Relaxed structures: Sc3PtGa5

In Sc3PtGa5, every Sc atom was replaced by Zr or La. Each began in the structure of Sc3PtGa5, and the atoms and the lattice relaxed within its symmetry.

Sc3PtGa5 (P-62m), relaxed in PBEsol (GPAW):
{"group": "P-62m", "cell": {"a": 6.634, "c": 4.066}, "sites": [["Ga", "2d", "1/3", "2/3", 0.5], ["Ga", "3g", 0, 0.7534, 0.5], ["Pt", "1a", 0, 0, 0], ["Sc", "3f", 0, 0.4202, 0]]}

Sc3PtGa5 (P-62m), relaxed in mBEEF (VASP):
{"group": "P-62m", "cell": {"a": 6.663, "c": 4.045}, "sites": [["Ga", "2d", "1/3", "2/3", 0.5], ["Ga", "3g", 0, 0.7575, 0.5], ["Pt", "1a", 0, 0, 0], ["Sc", "3f", 0, 0.4212, 0]]}

Sc3PtGa5 (P-62m), relaxed in SCAN+rVV10 (VASP):
{"group": "P-62m", "cell": {"a": 6.612, "c": 4.046}, "sites": [["Ga", "2d", "1/3", "2/3", 0.5], ["Ga", "3g", 0, 0.7548, 0.5], ["Pt", "1a", 0, 0, 0], ["Sc", "3f", 0, 0.42, 0]]}

Zr3PtGa5 (P-62m), relaxed in PBEsol (GPAW):
{"group": "P-62m", "cell": {"a": 6.639, "c": 4.039}, "sites": [["Ga", "2d", "1/3", "2/3", 0.5], ["Ga", "3g", 0, 0.752, 0.5], ["Pt", "1a", 0, 0, 0], ["Zr", "3f", 0, 0.4222, 0]]}

Zr3PtGa5 (P-62m), relaxed in SCAN+rVV10 (VASP):
{"group": "P-62m", "cell": {"a": 6.664, "c": 3.984}, "sites": [["Ga", "2d", "1/3", "2/3", 0.5], ["Ga", "3g", 0, 0.7511, 0.5], ["Pt", "1a", 0, 0, 0], ["Zr", "3f", 0, 0.4138, 0]]}
